Relaxed structures from a DFT study of B on C's site next to B on Si's site in SiC (F-43m)

They can include metastable forms and reference structures, such as a clean host or a free molecule. Learned potentials proposed many of the starting structures, and made any amorphous part.

A periodic cell (B2C127Si127, charge +1, net moment 1 μB), relaxed in DD-r2SCAN (15.3% exact exchange):
256
Lattice="-8.6887 8.6887 8.6887 8.6887 -8.6887 8.6887 8.6887 8.6887 -8.6887" pbc="T T T"
Si 8.689 6.534 -6.52
C 5.429 7.602 -5.431
Si 4.345 4.346 -4.346
Si 8.693 4.35 -4.349
Si 6.519 6.519 -4.348
C 3.258 3.26 -3.258
C 7.608 3.266 -3.262
C 11.948 3.26 -3.258
C 5.434 5.431 -3.262
C 9.775 5.433 -3.257
C 3.257 7.602 -3.258
C 7.603 7.602 -3.258
C 5.43 9.772 -3.259
Si 4.346 2.178 -2.173
Si 8.696 2.184 -2.174
Si 13.033 2.172 -2.17
Si 2.172 4.346 -2.172
Si 6.519 4.347 -2.173
Si 10.862 4.347 -2.17
Si 4.345 6.516 -2.174
Si 8.688 6.516 -2.17
Si 6.515 8.685 -2.173
Si 4.337 10.845 -2.177
C 3.258 1.096 -1.085
C 7.616 1.102 -1.085
C 11.946 1.088 -1.085
C 1.085 3.26 -1.085
C 5.431 3.261 -1.087
C 9.778 3.264 -1.084
C 3.259 5.432 -1.088
C 7.602 5.431 -1.085
C 5.43 7.602 -1.085
C 3.255 9.772 -1.085
Si 0.002 -0.001 0.018
Si 8.692 0.005 -0.001
Si 13.03 0.001 0
Si 2.171 2.179 0.001
Si 6.508 2.168 -0.001
Si 10.861 2.175 0.001
Si -0.001 4.347 0
Si 4.344 4.346 -0.001
Si 8.686 4.343 0.001
Si 2.172 6.516 -0.001
Si 6.517 6.515 0.001
Si 4.343 8.683 0.001
Si 2.162 10.847 -0.002
Si 0.012 13.068 -0.007
Si 4.416 12.954 0.094
C 1.163 14.216 1.005
C 7.604 -1.084 1.087
C 16.286 -1.083 1.088
C 1.083 1.092 1.088
C 5.41 1.071 1.082
C 9.775 1.087 1.087
C 14.117 1.087 1.087
C -1.087 3.26 1.087
C 3.257 3.261 1.086
C 7.595 3.255 1.086
C 11.946 3.259 1.089
C 1.087 5.431 1.085
C 5.429 5.432 1.086
C 9.773 5.43 1.089
C -1.087 7.602 1.087
C 3.259 7.602 1.088
C 7.603 7.602 1.089
C 1.083 9.771 1.087
C 5.43 9.774 1.088
C 3.247 11.936 1.099
C -1.071 11.967 1.082
Si 8.69 -2.171 2.172
Si 13.03 -2.173 2.172
Si 2.154 0 2.169
Si 6.505 -0.004 2.166
Si 10.858 -0.003 2.169
Si 15.199 0.004 2.175
Si -0.004 2.178 2.175
Si 4.34 2.17 2.168
Si 8.681 2.168 2.168
Si 13.031 2.173 2.172
Si -2.173 4.346 2.172
Si 2.172 4.347 2.172
Si 6.51 4.342 2.17
Si 10.859 4.344 2.173
Si 0.003 6.519 2.169
Si 4.346 6.516 2.176
Si 8.69 6.515 2.175
Si -2.168 8.696 2.168
Si 2.171 8.686 2.173
Si 6.522 8.683 2.18
Si 4.349 10.844 2.191
Si 0.003 10.871 2.167
Si 2.175 13.076 2.155
C 5.407 -1.091 3.237
C 3.255 1.076 3.247
C 1.091 11.969 3.238
C -1.076 14.122 3.247
C 3.256 -3.257 3.264
C 7.604 -3.257 3.261
C 11.945 -3.258 3.259
C 1.083 -1.083 3.261
C 9.773 -1.087 3.258
C -1.088 1.087 3.259
C 7.594 1.081 3.254
C 11.946 1.081 3.255
C -3.26 3.26 3.262
C 1.086 3.259 3.258
C 5.425 3.255 3.255
C 9.769 3.255 3.257
C -1.081 5.431 3.254
C 3.258 5.432 3.259
C 7.596 5.431 3.256
C -3.255 7.609 3.257
C 1.087 7.603 3.258
C 5.435 7.602 3.266
C -1.082 9.783 3.254
C 3.256 9.771 3.263
C -3.255 11.953 3.255
Si 4.343 -4.343 4.349
Si 2.17 -2.17 4.35
Si 6.503 -2.173 4.337
Si 10.859 -2.173 4.344
Si -0.003 0.003 4.349
Si 4.338 -0.005 4.34
Si 8.679 -0.006 4.339
Si 13.031 -0.004 4.343
Si -2.174 2.173 4.345
Si 2.169 2.169 4.341
Si 6.507 2.166 4.34
Si 10.847 2.154 4.33
Si 0.003 4.346 4.343
Si 4.342 4.344 4.343
Si 8.669 4.334 4.334
Si -2.154 6.53 4.329
Si 2.172 6.518 4.344
Si 0.006 8.698 4.339
Si -2.166 10.871 4.339
Si 2.173 10.874 4.337
Si 8.691 -4.347 4.35
Si 6.524 6.515 4.357
Si 4.347 8.685 4.351
C 7.604 -5.433 5.434
C 5.428 -3.259 5.43
C 9.773 -3.257 5.431
C 3.256 -1.086 5.431
C 7.591 -1.089 5.424
C 1.086 1.086 5.431
C 5.423 1.081 5.426
C 9.766 1.08 5.429
C 11.947 3.24 5.418
C -1.085 3.258 5.43
C 3.257 3.255 5.427
C 7.593 3.252 5.429
C -3.239 5.432 5.416
C 1.086 5.431 5.43
C 5.429 5.43 5.431
C 9.753 5.431 5.422
C -1.08 7.612 5.428
C 3.257 7.603 5.432
C -3.252 9.785 5.428
C 1.089 9.785 5.424
C 5.433 9.773 5.435
C 7.621 7.597 5.453
Si 8.693 -6.52 6.522
Si 6.516 -4.345 6.518
Si 4.341 -2.174 6.519
Si 8.682 -2.173 6.514
Si 2.172 0 6.519
Si 6.504 -0.008 6.515
Si 10.855 -0.006 6.514
Si 8.658 2.146 6.515
Si 0.003 2.173 6.516
Si 4.342 2.17 6.516
Si 2.172 4.343 6.515
Si 6.511 4.342 6.516
Si 10.761 4.252 6.478
Si -2.158 4.352 6.511
Si 0.005 6.522 6.514
Si 4.343 6.516 6.517
Si -4.257 6.618 6.475
Si -2.147 8.72 6.514
Si 2.172 8.695 6.514
Si 6.52 8.684 6.522
Si 8.706 6.507 6.559
Si -6.506 8.672 6.558
B -5.344 5.351 7.457
C 5.433 -5.433 7.604
C 3.259 -3.259 7.605
C 7.6 -3.258 7.603
C 1.086 -1.086 7.604
C 5.424 -1.09 7.604
C 9.771 -1.087 7.601
C -1.085 1.085 7.601
C 3.257 1.086 7.604
C 7.586 1.072 7.603
C 9.731 3.221 7.609
C -3.256 3.255 7.59
C 1.085 3.258 7.603
C 5.428 3.258 7.602
C -1.085 5.433 7.603
C 3.257 5.43 7.601
C 7.593 5.43 7.604
C -3.222 7.648 7.607
C 1.086 7.606 7.601
C 5.428 7.603 7.604
C -7.522 7.522 7.699
Si 6.519 -6.519 8.693
Si 4.345 -4.345 8.691
Si 2.173 -2.173 8.691
Si 6.514 -2.172 8.69
Si 0.003 -0.003 8.693
Si 4.345 0.003 8.69
Si 8.683 -0.004 8.688
Si -2.157 2.156 8.701
Si 2.173 2.172 8.69
Si 6.521 2.18 8.687
Si 0.005 4.345 8.689
Si 4.342 4.345 8.688
Si -2.161 6.526 8.685
Si 2.172 6.516 8.687
Si 6.509 6.518 8.69
Si -4.379 8.677 8.68
B -6.767 6.766 8.943
C -5.528 7.526 9.693
C 5.429 -3.258 9.778
C 3.259 -1.085 9.778
C 1.086 1.086 9.777
C 5.434 1.094 9.775
C -1.087 3.258 9.777
C 3.256 3.26 9.774
C -3.252 5.44 9.784
C 1.085 5.429 9.776
C 5.428 5.432 9.774
C 3.257 7.602 9.773
Si -4.389 6.513 10.843
Si 4.345 -2.169 10.862
Si 2.174 0 10.863
Si 0.005 2.167 10.869
Si 4.347 2.179 10.858
Si -2.158 4.338 10.878
Si 2.172 4.343 10.864
Si 6.519 4.349 10.856
C 3.258 1.094 11.943
C -3.259 3.258 11.949
C 3.257 -3.257 11.952
C 1.088 -1.088 11.953
C -1.083 1.082 11.954
C 1.086 3.254 11.954
Si 4.342 -4.341 13.031
Si 2.177 -2.175 13.039
Si 0.006 -0.006 13.047
Si 4.353 0.022 13.021
Si -2.168 2.168 13.041
Si 2.174 2.165 13.044
C 3.259 -1.059 14.107
C 1.091 1.068 14.142
C -1.076 1.076 16.294

A periodic cell (B2C127Si127), relaxed in DD-r2SCAN (15.3% exact exchange):
256
Lattice="-8.6887 8.6887 8.6887 8.6887 -8.6887 8.6887 8.6887 8.6887 -8.6887" pbc="T T T"
Si 6.514 8.69 -6.514
C 5.429 7.604 -5.43
C 9.741 7.603 -5.406
C 7.593 9.779 -5.425
Si 6.524 6.519 -4.353
Si 10.859 6.515 -4.348
Si 4.343 8.69 -4.342
Si 8.669 8.689 -4.33
Si 6.509 10.865 -4.34
C 5.435 5.432 -3.266
C 9.774 5.431 -3.258
C 3.257 7.602 -3.258
C 5.424 9.778 -3.254
C 11.947 3.247 -3.249
C 7.591 7.604 -3.249
C 3.255 11.957 -3.247
Si 2.172 4.344 -2.173
Si 6.52 4.347 -2.178
Si 10.861 4.343 -2.172
Si 4.346 6.515 -2.175
Si 8.687 6.517 -2.172
Si 2.172 8.687 -2.171
Si 6.508 8.69 -2.167
Si 4.34 10.866 -2.166
C 11.945 1.082 -1.083
C 14.124 3.25 -1.084
C 1.086 3.258 -1.085
C 5.433 3.262 -1.092
C 9.775 3.259 -1.087
C 3.259 5.429 -1.087
C 7.602 5.431 -1.087
C 1.088 7.601 -1.083
C 5.426 7.602 -1.083
C 3.256 9.774 -1.085
C 7.593 9.78 -1.084
C 5.408 11.965 -1.081
C 3.16 14.197 -1.007
C 1.164 16.193 -1.007
B 1.917 14.951 -0.254
Si 8.686 0.001 -0.002
Si 13.031 -0.001 0.002
Si 2.171 2.168 -0.001
Si 6.527 2.183 -0.007
Si 10.859 2.171 0
Si 15.213 2.163 0.003
Si -0.002 4.344 0.001
Si 4.344 4.342 -0.002
Si 8.691 4.348 -0.001
Si 13.034 4.341 -0.001
Si 2.173 6.514 0.002
Si 6.515 6.516 0
Si 0 8.687 0.001
Si 4.343 8.687 0.002
Si 8.685 8.691 -0.001
Si 2.172 10.857 0.001
Si 6.506 10.869 0.003
Si 4.308 13.055 0.012
Si 0.021 17.342 0.012
C 1.164 14.197 0.989
C 11.945 -1.084 1.088
C 16.283 -1.086 1.086
C 1.052 1.11 1.087
C 5.448 1.104 1.087
C 9.773 1.086 1.086
C 14.118 1.086 1.088
C 3.256 3.256 1.085
C 7.608 3.264 1.086
C 11.946 3.258 1.086
C 1.084 5.429 1.088
C 5.43 5.429 1.086
C 9.776 5.433 1.085
C -1.087 7.602 1.086
C 3.259 7.601 1.088
C 7.601 7.602 1.086
C 1.086 9.774 1.085
C 5.429 9.774 1.088
C 3.257 11.94 1.086
C -1.076 11.957 1.084
B 3.386 -0.957 1.215
Si 2.183 13.055 2.137
Si 0.021 15.217 2.137
Si 8.686 -2.174 2.173
Si 13.031 -2.17 2.172
Si 2.092 0.044 2.216
Si 6.516 -0.002 2.171
Si 10.858 0.002 2.174
Si -0.02 2.186 2.173
Si 4.342 2.173 2.171
Si 8.688 2.172 2.172
Si 13.031 2.174 2.174
Si 2.169 4.342 2.173
Si 6.516 4.344 2.172
Si 10.861 4.345 2.171
Si -0.004 6.515 2.175
Si 4.345 6.515 2.174
Si 8.689 6.517 2.171
Si -2.171 8.69 2.172
Si 2.173 8.687 2.172
Si 6.518 8.688 2.174
Si 0.005 10.866 2.169
Si 4.345 10.859 2.174
Si -2.168 13.039 2.169
C 1.09 11.965 3.237
C -1.068 14.124 3.237
C 11.945 -3.256 3.255
C 5.448 -1.086 3.277
C 9.773 -1.086 3.259
C 3.258 1.104 3.277
C 7.603 1.086 3.259
C 11.945 1.09 3.262
C 1.079 3.262 3.261
C 5.43 3.259 3.259
C 9.774 3.259 3.258
C 14.112 3.262 3.262
C -1.095 5.432 3.264
C 3.257 5.429 3.259
C 7.602 5.431 3.258
C -3.259 7.604 3.258
C 1.088 7.602 3.255
C 5.433 7.601 3.262
C -1.083 9.778 3.253
C 3.259 9.774 3.258
C 7.606 9.769 3.262
C 5.434 11.938 3.263
C 3.258 14.085 3.283
Si 10.859 -2.173 4.344
Si 4.342 -0.002 4.345
Si 8.688 -0.001 4.345
Si 6.514 2.171 4.343
Si 10.858 2.176 4.349
Si -4.349 4.35 4.349
Si -0.007 4.347 4.349
Si 4.343 4.344 4.345
Si 8.686 4.342 4.341
Si 2.171 6.516 4.344
Si 6.52 6.514 4.349
Si -4.343 8.69 4.343
Si 0.004 8.69 4.337
Si 4.345 8.688 4.347
Si -2.169 10.865 4.338
Si 2.174 10.869 4.335
Si 6.52 10.854 4.349
Si 0.005 13.039 4.334
Si 6.527 -2.18 4.356
Si 2.164 2.183 4.356
Si -2.182 6.519 4.353
Si 4.344 13.014 4.359
C 11.947 -5.421 5.42
C 5.433 -3.265 5.434
C 9.775 -3.259 5.431
C 3.256 -1.087 5.428
C 7.608 -1.087 5.437
C 1.079 1.089 5.434
C 5.43 1.086 5.431
C 9.775 1.085 5.431
C -1.095 3.263 5.436
C 3.257 3.264 5.437
C 7.601 3.258 5.43
C -3.28 5.435 5.449
C 1.085 5.431 5.431
C 5.429 5.431 5.431
C 9.772 5.428 5.427
C -1.077 7.604 5.42
C 3.257 7.602 5.43
C 7.613 7.6 5.441
C -3.254 9.779 5.422
C 1.087 9.78 5.422
C 5.433 9.769 5.435
C -1.082 11.952 5.423
Si 6.52 -4.351 6.52
Si 4.344 -2.174 6.515
Si 8.691 -2.174 6.52
Si 2.169 0.001 6.515
Si 6.516 -0.001 6.517
Si -0.007 2.176 6.52
Si 4.343 2.172 6.517
Si 8.686 2.168 6.515
Si 2.17 4.348 6.52
Si 6.512 4.342 6.515
Si 10.846 4.349 6.522
Si -2.183 4.35 6.523
Si -4.38 6.528 6.539
Si -0.001 6.517 6.516
Si 4.342 6.517 6.518
Si 8.693 6.503 6.522
Si -6.505 8.653 6.539
Si -2.159 8.689 6.498
Si 2.17 8.691 6.514
Si 6.521 8.685 6.522
Si -4.344 10.875 6.498
Si 0.002 10.865 6.511
Si 4.345 10.853 6.522
C 3.259 -3.26 7.602
C 7.602 -3.259 7.604
C 1.084 -1.085 7.602
C 5.43 -1.086 7.602
C 3.257 1.086 7.602
C 7.602 1.085 7.603
C 1.085 3.259 7.604
C 5.429 3.259 7.603
C 9.772 3.254 7.601
C -1.087 5.431 7.603
C 3.256 5.433 7.605
C 7.598 5.428 7.601
C -3.235 7.603 7.569
C 1.084 7.604 7.602
C 5.429 7.601 7.604
C -5.43 9.799 7.569
C -1.083 9.778 7.596
C 7.62 9.753 7.608
Si -4.301 8.732 8.61
Si 2.173 -2.171 8.687
Si 6.515 -2.173 8.688
Si 4.345 0.002 8.687
Si 2.171 2.171 8.688
Si 6.52 2.176 8.686
Si -0.001 4.343 8.69
Si 4.342 4.345 8.69
Si 8.693 4.349 8.675
Si -2.177 6.515 8.688
Si 2.169 6.518 8.691
Si 6.512 6.517 8.689
C 7.591 -5.421 9.776
C 5.426 -3.256 9.774
C 3.259 -1.084 9.774
C 1.088 1.082 9.774
C 5.433 1.09 9.774
C -1.077 3.247 9.776
C 3.257 3.258 9.775
C -3.235 5.397 9.776
C 1.084 5.429 9.777
C 5.429 5.431 9.774
C -1.089 7.601 9.774
Si 6.508 -4.34 10.863
Si 4.343 -2.17 10.86
Si 2.173 -0.001 10.86
Si 0.004 2.164 10.863
Si 4.345 2.174 10.86
Si -2.159 4.325 10.862
Si 2.17 4.341 10.863
Si -4.301 6.437 10.905
C 3.256 -3.258 11.946
C 1.086 -1.087 11.946
C 3.259 1.086 11.946
C 5.433 3.262 11.941
C 1.087 3.25 11.953
C -1.083 5.424 11.95
Si 2.172 -2.172 13.03
Si 0.005 -0.004 13.038
Si 2.174 2.163 13.042
Si 0.002 4.338 13.037
Si 4.345 4.349 13.026
C 3.257 -1.086 14.112
C 1.09 1.065 14.138
C -1.082 3.25 14.124
Si 0.005 2.162 15.212

A periodic cell (B2C127Si127, charge -1, net moment 1 μB), relaxed in DD-r2SCAN (15.3% exact exchange):
256
Lattice="-8.6887 8.6887 8.6887 8.6887 -8.6887 8.6887 8.6887 8.6887 -8.6887" pbc="T T T"
C 7.601 7.603 -7.602
Si 6.521 8.688 -6.517
C 5.43 7.604 -5.431
C 9.746 7.605 -5.406
C 7.596 9.779 -5.426
Si 6.525 6.517 -4.353
Si 10.859 6.515 -4.353
Si 4.344 8.69 -4.343
Si 8.677 8.686 -4.337
Si 6.512 10.863 -4.342
C 5.434 5.432 -3.264
C 9.774 5.43 -3.257
C 3.257 7.602 -3.258
C 5.425 9.778 -3.255
C 11.948 3.249 -3.249
C 7.592 7.604 -3.249
C 3.253 11.955 -3.25
Si 8.689 2.174 -2.176
Si 2.172 4.343 -2.173
Si 6.518 4.345 -2.176
Si 10.86 4.343 -2.174
Si 4.345 6.515 -2.174
Si 8.687 6.517 -2.174
Si 2.172 8.69 -2.171
Si 6.51 8.69 -2.169
Si 4.34 10.868 -2.168
Si 2.169 13.052 -2.153
C 11.946 1.083 -1.083
C 1.085 3.259 -1.086
C 5.432 3.261 -1.091
C 9.775 3.258 -1.086
C 14.123 3.252 -1.084
C 3.259 5.43 -1.087
C 7.602 5.431 -1.086
C 1.087 7.602 -1.085
C 5.427 7.602 -1.083
C 3.256 9.775 -1.085
C 7.596 9.779 -1.084
C 5.413 11.961 -1.082
C 3.177 14.181 -1.024
C 1.148 16.211 -1.023
B 2.031 15.065 -0.14
Si 8.684 0 -0.001
Si 13.034 -0.001 0.002
Si 2.17 2.163 -0.001
Si 6.516 2.173 -0.002
Si 10.859 2.171 0
Si -0.002 4.343 0
Si 4.343 4.34 -0.001
Si 8.689 4.345 0
Si 2.172 6.515 0.001
Si 6.515 6.516 0
Si 0 8.69 0.001
Si 4.342 8.69 0.002
Si 2.172 10.866 0.001
Si 0.019 13.052 -0.002
C 1.148 14.181 1.006
C 11.945 -1.085 1.087
C 1.057 1.11 1.089
C 5.437 1.094 1.081
C 9.773 1.086 1.086
C 14.119 1.085 1.087
C 3.256 3.256 1.085
C 7.605 3.261 1.085
C 11.946 3.258 1.086
C 1.084 5.43 1.087
C 5.43 5.429 1.086
C 9.775 5.432 1.086
C -1.087 7.602 1.086
C 3.259 7.602 1.087
C 7.602 7.602 1.086
C 1.086 9.775 1.085
C 5.429 9.775 1.087
C 3.258 11.946 1.087
C -1.078 11.955 1.082
Si 2.177 13.065 2.14
Si 0.032 15.21 2.14
Si 8.684 -2.173 2.172
Si 13.034 -2.171 2.171
Si 2.131 0.002 2.174
Si 6.505 -0.004 2.168
Si 10.859 0.001 2.174
Si -0.011 2.179 2.17
Si 4.34 2.161 2.168
Si 8.686 2.172 2.173
Si 13.033 2.173 2.173
Si 2.171 4.34 2.172
Si 6.515 4.342 2.173
Si 10.86 4.345 2.173
Si -0.003 6.515 2.174
Si 4.345 6.515 2.174
Si 8.689 6.517 2.173
Si -2.172 8.69 2.173
Si 2.173 8.69 2.171
Si 6.517 8.689 2.173
Si 0.003 10.868 2.169
Si 4.343 10.866 2.171
Si -2.165 13.037 2.169
C 1.089 11.961 3.242
C -1.072 14.123 3.242
C 11.946 -3.256 3.255
C 5.437 -1.092 3.266
C 9.773 -1.086 3.258
C 3.252 1.094 3.266
C 7.6 1.085 3.257
C 11.945 1.089 3.261
C 1.08 3.261 3.261
C 5.428 3.257 3.257
C 9.774 3.258 3.258
C 14.114 3.262 3.261
C -1.093 5.432 3.263
C 3.258 5.429 3.258
C 7.602 5.43 3.258
C -3.26 7.604 3.259
C 1.088 7.602 3.255
C 5.432 7.602 3.261
C -1.083 9.778 3.254
C 3.259 9.775 3.258
C 7.605 9.77 3.262
C 5.434 11.94 3.263
C 3.26 14.091 3.283
Si 8.689 -4.348 4.347
Si 6.516 -2.174 4.345
Si 10.859 -2.172 4.344
Si 4.34 -0.004 4.334
Si 8.686 0 4.344
Si 2.169 2.173 4.345
Si 6.514 2.17 4.343
Si 10.859 2.178 4.35
Si -0.004 4.345 4.347
Si 4.344 4.342 4.344
Si 8.689 4.345 4.347
Si 2.172 6.516 4.344
Si -4.346 8.688 4.349
Si 0.003 8.69 4.339
Si 4.345 8.689 4.345
Si -2.17 10.863 4.341
Si 2.172 10.87 4.336
Si 6.518 10.857 4.347
Si 0.004 13.038 4.335
Si -4.349 4.348 4.352
Si -2.182 6.517 4.354
Si 6.521 6.516 4.35
Si 4.342 13.022 4.351
C 11.948 -5.422 5.421
C 5.432 -3.263 5.434
C 9.775 -3.258 5.431
C 3.256 -1.087 5.429
C 7.605 -1.087 5.434
C 1.08 1.088 5.434
C 5.428 1.085 5.429
C 9.774 1.086 5.431
C -1.092 3.262 5.434
C 3.256 3.261 5.434
C 7.601 3.258 5.43
C -3.275 5.434 5.445
C 1.086 5.431 5.431
C 5.43 5.43 5.431
C 9.773 5.429 5.43
C -5.431 7.603 5.43
C -1.078 7.604 5.421
C 3.257 7.602 5.43
C 7.61 7.598 5.439
C -3.255 9.779 5.424
C 1.087 9.779 5.424
C 5.433 9.77 5.434
C -1.083 11.95 5.425
Si 6.518 -4.348 6.518
Si 4.343 -2.173 6.512
Si 8.689 -2.172 6.518
Si 2.171 0 6.512
Si 6.515 0 6.514
Si -0.004 2.174 6.517
Si 4.344 2.172 6.514
Si 8.689 2.174 6.518
Si -2.182 4.349 6.521
Si 2.171 4.345 6.518
Si 6.518 4.345 6.518
Si -4.377 6.522 6.549
Si -0.002 6.517 6.516
Si 4.345 6.517 6.517
Si 8.707 6.514 6.536
Si -6.512 8.657 6.549
Si -2.166 8.686 6.506
Si 2.171 8.69 6.514
Si 6.523 8.685 6.521
Si -4.347 10.868 6.506
Si 4.345 10.855 6.52
C 3.259 -3.259 7.602
C 7.602 -3.258 7.603
C 1.084 -1.085 7.602
C 5.43 -1.086 7.602
C 3.258 1.086 7.602
C 7.602 1.086 7.602
C 1.086 3.258 7.603
C 5.43 3.258 7.602
C 9.773 3.257 7.601
C -1.085 5.43 7.602
C 3.257 5.432 7.604
C 7.601 5.429 7.601
C -3.235 7.605 7.574
C 1.085 7.604 7.602
C 5.43 7.601 7.604
C -5.429 9.799 7.574
C -1.084 9.777 7.598
C 7.616 9.758 7.606
Si -4.343 8.69 8.648
Si 6.525 -6.525 8.69
Si 4.346 -4.347 8.688
Si 2.172 -2.171 8.687
Si 6.515 -2.172 8.688
Si -0.003 0.002 8.688
Si 4.345 0.001 8.687
Si -2.182 2.181 8.69
Si 2.172 2.171 8.688
Si 6.521 2.178 8.688
Si -0.002 4.343 8.689
Si 4.345 4.345 8.689
Si -4.377 4.377 8.694
Si -2.182 6.515 8.688
Si 2.17 6.517 8.69
Si 6.521 6.517 8.689
Si -8.657 8.657 8.694
B -5.463 7.57 9.743
C 7.592 -5.422 9.776
C 5.427 -3.256 9.775
C 3.259 -1.085 9.774
C 1.088 1.083 9.775
C 5.432 1.089 9.774
C -1.078 3.248 9.776
C 3.257 3.258 9.775
C -3.235 5.402 9.777
C 1.085 5.429 9.776
C 5.43 5.431 9.774
C -1.089 7.601 9.774
Si 6.51 -4.341 10.862
Si 4.342 -2.171 10.862
Si 2.173 -0.001 10.862
Si 0.003 2.166 10.862
Si 4.345 2.173 10.862
Si -2.166 4.334 10.859
Si 2.171 4.342 10.863
Si -4.343 6.476 10.863
C 3.256 -3.257 11.947
C 1.086 -1.087 11.947
C 3.259 1.085 11.948
C 5.433 3.262 11.942
C -1.084 5.425 11.949
C 1.087 3.252 11.951
Si 2.172 -2.172 13.038
Si 0.003 -0.004 13.041
Si 2.172 2.163 13.042
Si 4.345 4.348 13.027
C 1.089 1.069 14.134
C -1.083 3.253 14.123
Si 0.004 2.163 15.21
